Relaxed point defects in CaMgSn2N4 (R-3m)

Each is one defect in a periodic cell, named by the atoms that it adds and removes. Nearby atoms may have rearranged, and its site needn't be the most stable one. Unless it was free, the lattice is the bulk crystal's, which may come from another functional.

Al in place of one Sn atom (AlCa9Mg9N36Sn17, charge +1), loosely relaxed in HSE06:
72
Lattice="-9.6883 0 0 -4.8442 8.3904 0 -1.6147 -0.9323 -10.6632" pbc="T T T"
Ca -9.691 1.842 -10.661
Ca -11.319 4.665 -10.651
Ca -9.713 7.453 -10.65
Ca -6.468 1.841 -10.644
Ca -4.821 4.615 -10.618
N -11.299 0.911 -9.098
N -8.074 0.921 -9.094
N -4.836 0.933 -9.085
N -12.921 3.729 -9.08
N -9.683 3.734 -9.1
N -6.46 3.737 -9.1
N -14.55 6.512 -9.098
N -11.309 6.524 -9.08
N -8.063 6.522 -9.091
Sn -9.692 -0.011 -7.89
Sn -6.464 -0.012 -7.893
Sn -3.224 -0.002 -7.893
Sn -11.297 2.788 -7.876
Sn -8.081 2.79 -7.911
Sn -4.837 2.781 -7.889
Sn -12.927 5.59 -7.868
Sn -9.689 5.587 -7.892
Sn -6.463 5.586 -7.859
N -6.47 1.831 -6.685
N -3.227 1.846 -6.669
N -9.686 1.87 -6.692
N -11.298 4.651 -6.671
N -12.931 7.438 -6.674
N -9.701 7.454 -6.672
N -4.877 4.641 -6.63
N -8.057 4.662 -6.641
N -6.471 7.428 -6.631
Mg -8.077 0.931 -5.364
Mg -6.446 3.544 -5.42
Mg -12.881 3.722 -5.351
Mg -8.186 6.648 -5.368
Mg -11.258 0.9 -5.299
Mg -4.821 0.911 -5.328
Mg -9.641 3.745 -5.322
Mg -11.307 6.517 -5.349
Mg -14.519 6.626 -5.269
N -9.596 0.134 -4.073
N -6.429 -0.001 -4.012
N -3.18 -0.027 -3.959
N -11.283 2.813 -3.987
N -4.826 2.769 -4.025
N -7.979 2.915 -3.987
N -12.851 5.557 -4.007
N -9.593 5.615 -3.987
N -6.067 5.992 -3.484
Sn -12.965 7.472 -2.886
Sn -9.694 1.84 -2.797
Sn -6.474 1.842 -2.777
Sn -3.204 1.819 -2.782
Sn -4.738 4.497 -2.79
Sn -11.271 4.662 -2.783
Sn -9.703 7.461 -2.763
Sn -8.05 4.697 -2.688
Al -6.689 7.626 -2.681
N -5.164 6.497 -1.988
N -8.113 0.888 -1.582
N -4.867 0.932 -1.584
N -1.638 0.867 -1.6
N -9.684 3.716 -1.572
N -6.438 3.701 -1.571
N -3.215 3.701 -1.553
N -11.393 6.51 -1.586
N -8.113 6.574 -1.561
Ca -0.039 -0.002 -0.026
Ca -1.609 2.768 -0.01
Ca -6.497 5.592 -0.023
Ca -11.327 8.372 -0.01

Al in place of one Sn atom (AlCa9Mg9N36Sn17, atomic moments summing to 0.7 μB), loosely relaxed in HSE06:
72
Lattice="-9.6883 0 0 -4.8442 8.3904 0 -1.6147 -0.9323 -10.6632" pbc="T T T"
Ca -9.679 1.867 -10.66
N -11.291 0.939 -9.091
N -8.059 0.941 -9.084
N -4.827 0.939 -9.101
N -12.906 3.736 -9.09
N -9.679 3.742 -9.083
N -6.449 3.742 -9.094
N -14.519 6.535 -9.086
N -11.294 6.543 -9.082
N -8.062 6.54 -9.089
Sn -9.686 0.005 -7.874
Sn -6.448 0.009 -7.893
Sn -3.223 0.004 -7.888
Sn -11.298 2.799 -7.879
Sn -8.067 2.809 -7.893
Sn -4.837 2.802 -7.89
Sn -12.919 5.597 -7.878
Sn -9.683 5.602 -7.875
Sn -6.457 5.6 -7.891
N -9.685 1.852 -6.651
N -6.452 1.869 -6.676
N -3.231 1.859 -6.666
N -11.312 4.661 -6.666
N -8.073 4.661 -6.667
N -4.849 4.658 -6.664
N -9.697 7.463 -6.669
N -6.457 7.456 -6.663
N -12.941 7.471 -6.634
Mg -7.998 0.997 -5.361
Mg -4.826 0.922 -5.327
Mg -1.651 0.905 -5.298
Mg -9.688 3.741 -5.329
Mg -3.233 3.731 -5.324
Mg -6.457 3.756 -5.322
Mg -11.309 6.537 -5.321
Mg -4.901 6.482 -5.302
Mg -8.043 6.551 -5.293
N -9.738 0.007 -3.974
N -6.472 0.012 -3.996
N -3.196 -0.04 -3.976
N -11.293 2.806 -4.002
N -8.067 2.807 -4
N -4.84 2.805 -3.997
N -12.919 5.609 -3.998
N -9.695 5.596 -3.993
N -6.469 5.661 -3.965
Sn -3.211 1.828 -2.807
Sn -9.676 1.897 -2.781
Sn -6.451 1.864 -2.779
Sn -11.312 4.659 -2.781
Sn -8.056 4.692 -2.78
Sn -4.863 4.69 -2.779
Sn -12.932 7.449 -2.76
Sn -9.661 7.456 -2.78
Al -6.555 7.373 -2.737
N -1.583 0.812 -1.691
N -8.079 0.93 -1.583
N -4.838 0.923 -1.574
N -9.694 3.722 -1.57
N -6.464 3.718 -1.575
N -3.228 3.708 -1.58
N -11.31 6.517 -1.573
N -8.044 6.539 -1.596
N -4.904 6.556 -1.631
Ca -6.453 0.001 -0.003
Ca -11.295 2.791 -0.01
Ca -4.835 2.799 -0.012
Ca -9.679 5.598 -0.008
Ca -6.454 5.607 -0.031
Ca -3.232 5.594 -0.011
Ca -8.056 8.375 -0.029
Ca -4.842 8.375 -0.036

Al in place of one Sn atom (AlCa9Mg9N36Sn17, charge -1), loosely relaxed in HSE06:
72
Lattice="-9.6883 0 0 -4.8442 8.3904 0 -1.6147 -0.9323 -10.6632" pbc="T T T"
N -11.294 0.937 -9.093
N -8.064 0.937 -9.094
N -4.833 0.936 -9.095
N -12.908 3.735 -9.09
N -9.678 3.736 -9.089
N -6.45 3.737 -9.095
N -14.523 6.531 -9.093
N -11.291 6.53 -9.089
N -8.064 6.531 -9.085
Sn -9.686 -0.001 -7.891
Sn -6.452 -0.001 -7.889
Sn -3.224 -0.001 -7.891
Sn -11.299 2.793 -7.882
Sn -8.068 2.799 -7.89
Sn -4.841 2.796 -7.889
Sn -12.916 5.594 -7.883
Sn -9.681 5.595 -7.883
Sn -6.455 5.594 -7.891
N -9.689 1.855 -6.67
N -6.461 1.857 -6.68
N -3.233 1.856 -6.669
N -11.307 4.654 -6.668
N -8.073 4.653 -6.667
N -4.85 4.655 -6.668
N -12.921 7.453 -6.671
N -9.688 7.453 -6.668
N -6.46 7.452 -6.676
Mg -8.085 0.921 -5.319
Mg -4.826 0.919 -5.317
Mg -1.611 0.884 -5.285
Mg -9.682 3.724 -5.318
Mg -6.458 3.744 -5.318
Mg -3.232 3.724 -5.318
Mg -11.303 6.527 -5.319
Mg -8.035 6.548 -5.284
Mg -4.883 6.547 -5.285
N -9.717 -0.021 -3.977
N -6.452 0.001 -3.996
N -3.186 -0.027 -3.975
N -11.297 2.801 -4.001
N -8.067 2.802 -3.995
N -4.837 2.802 -3.993
N -12.907 5.594 -4.002
N -9.688 5.593 -4.002
N -6.457 5.653 -3.971
Sn -9.709 1.824 -2.777
Sn -3.209 1.823 -2.778
Sn -6.46 1.86 -2.782
Sn -11.303 4.657 -2.777
Sn -8.055 4.693 -2.779
Sn -4.865 4.693 -2.779
Al -6.456 7.45 -2.763
Sn -12.958 7.454 -2.778
Sn -9.649 7.452 -2.778
N -8.075 0.925 -1.572
N -4.854 0.924 -1.573
N -1.619 0.862 -1.606
N -9.695 3.717 -1.577
N -6.465 3.716 -1.573
N -3.236 3.718 -1.579
N -11.311 6.516 -1.577
N -8.039 6.541 -1.601
N -4.897 6.548 -1.606
Ca -8.074 2.797 -0.012
Ca -4.841 2.796 -0.013
Ca -1.613 2.784 -0.021
Ca -9.68 5.595 -0.017
Ca -6.458 5.613 -0.043
Ca -3.236 5.595 -0.021
Ca -11.3 8.385 -0.011
Ca -8.054 8.376 -0.043
Ca -4.86 8.378 -0.043

Al in place of one Sn atom (AlCa9Mg9N36Sn17, charge +3), loosely relaxed in HSE06:
72
Lattice="-9.6883 0 0 -4.8442 8.3904 0 -1.6147 -0.9323 -10.6632" pbc="T T T"
Ca -9.704 1.875 -10.656
Ca -6.456 1.874 -10.653
Ca -8.064 -0.917 -10.649
Ca -12.941 1.97 -10.553
Ca -11.345 4.663 -10.623
Ca -4.887 4.69 -10.625
Ca -9.663 7.383 -10.633
Ca -8.151 4.638 -10.545
Ca -16.1 7.464 -10.478
N -4.824 0.933 -9.109
N -11.312 0.97 -9.082
N -8.077 0.953 -9.089
N -9.716 3.74 -9.053
N -6.46 3.747 -9.069
N -12.931 3.761 -9.072
N -11.289 6.544 -9.091
N -14.511 6.551 -9.067
N -8.07 6.547 -9.036
Sn -9.683 0.027 -7.866
Sn -6.458 0.012 -7.906
Sn -3.232 0.02 -7.865
Sn -11.306 2.818 -7.868
Sn -8.08 2.808 -7.884
Sn -4.858 2.815 -7.88
Sn -12.914 5.622 -7.885
Sn -9.699 5.612 -7.872
Sn -6.463 5.609 -7.863
N -6.464 1.867 -6.68
N -3.245 1.886 -6.651
N -8.087 4.671 -6.652
N -4.851 4.68 -6.662
N -9.695 1.881 -6.639
N -11.32 4.673 -6.627
N -12.918 7.471 -6.649
N -9.698 7.474 -6.646
N -6.46 7.481 -6.646
Mg -4.88 0.942 -5.391
Mg -11.305 1.009 -5.399
Mg -8.042 0.96 -5.404
Mg -12.957 3.787 -5.401
Mg -9.652 3.787 -5.376
Mg -6.47 3.771 -5.369
Mg -14.497 6.513 -5.409
Mg -8.123 6.498 -5.404
Mg -11.284 6.555 -5.359
N -6.427 0.061 -3.997
N -8.042 2.855 -4.023
N -4.874 2.865 -4.048
N -12.944 5.645 -3.957
N -9.681 5.624 -3.962
N -6.452 5.685 -4.015
N -9.73 0.023 -3.943
N -3.161 0.043 -3.941
N -11.31 2.756 -3.916
Al -6.482 7.476 -3.378
Sn -9.57 1.944 -2.902
Sn -3.36 1.965 -2.916
Sn -12.853 7.529 -2.863
Sn -6.451 1.906 -2.795
Sn -8.052 4.728 -2.77
Sn -4.879 4.708 -2.827
Sn -9.643 7.473 -2.762
Sn -11.312 4.686 -2.744
N -8.135 0.924 -1.604
N -4.777 0.944 -1.6
N -9.739 3.67 -1.575
N -3.24 3.732 -1.587
N -6.457 3.76 -1.609
N -11.357 6.552 -1.578
N -6.08 7.404 -1.564
N -8.108 6.465 -1.492
N -5.033 6.6 -1.373

Al in place of one Sn atom (AlCa9Mg9N36Sn17, charge +2, atomic moments summing to 0.7 μB), loosely relaxed in HSE06:
72
Lattice="-9.6883 0 0 -4.8442 8.3904 0 -1.6147 -0.9323 -10.6632" pbc="T T T"
Ca -8.047 -0.922 -10.658
Ca -9.692 1.9 -10.661
Ca -6.459 1.876 -10.654
Ca -8.125 4.716 -10.655
Ca -12.946 1.955 -10.559
Ca -11.362 4.649 -10.619
Ca -4.878 4.683 -10.629
Ca -11.207 -0.905 -10.47
N -4.824 0.928 -9.113
N -11.305 0.981 -9.072
N -8.075 0.952 -9.091
N -12.936 3.747 -9.063
N -9.694 3.754 -9.067
N -6.463 3.753 -9.079
N -14.494 6.547 -9.054
N -11.281 6.544 -9.088
N -8.059 6.555 -9.036
Sn -9.672 0.029 -7.857
Sn -6.451 0.013 -7.909
Sn -3.234 0.018 -7.863
Sn -11.301 2.82 -7.863
Sn -8.074 2.817 -7.895
Sn -4.86 2.813 -7.874
Sn -12.914 5.617 -7.874
Sn -9.687 5.613 -7.88
Sn -6.461 5.608 -7.864
N -6.466 1.868 -6.681
N -8.08 4.672 -6.652
N -4.859 4.678 -6.657
N -12.91 7.469 -6.651
N -6.457 7.482 -6.652
N -9.692 1.886 -6.645
N -3.248 1.879 -6.649
N -11.321 4.669 -6.643
N -9.698 7.472 -6.648
Mg -8.051 0.944 -5.385
Mg -4.888 0.93 -5.381
Mg -11.305 0.99 -5.384
Mg -12.96 3.787 -5.388
Mg -9.656 3.789 -5.372
Mg -6.478 3.768 -5.36
Mg -14.507 6.528 -5.386
Mg -8.118 6.507 -5.384
Mg -11.293 6.547 -5.341
N -9.729 0.026 -3.979
N -6.441 0.043 -3.987
N -8.055 2.859 -4.022
N -4.889 2.858 -4.044
N -12.95 5.615 -3.974
N -9.711 5.595 -4
N -6.461 5.704 -3.995
N -3.165 0.03 -3.935
N -11.326 2.745 -3.925
Al -6.484 7.484 -3.297
Sn -9.58 1.921 -2.9
Sn -3.372 1.95 -2.921
Sn -6.469 1.898 -2.789
Sn -11.322 4.671 -2.754
Sn -8.083 4.737 -2.761
Sn -4.894 4.719 -2.816
Sn -9.674 7.442 -2.751
Sn -12.904 7.502 -2.809
N -4.788 0.949 -1.6
N -8.104 0.958 -1.602
N -9.763 3.631 -1.579
N -3.248 3.719 -1.59
N -6.462 3.768 -1.608
N -11.374 6.538 -1.582
N -8.263 6.426 -1.506
N -5.961 7.53 -1.525
N -4.857 6.672 -1.422
Ca -8.019 8.286 -0.036
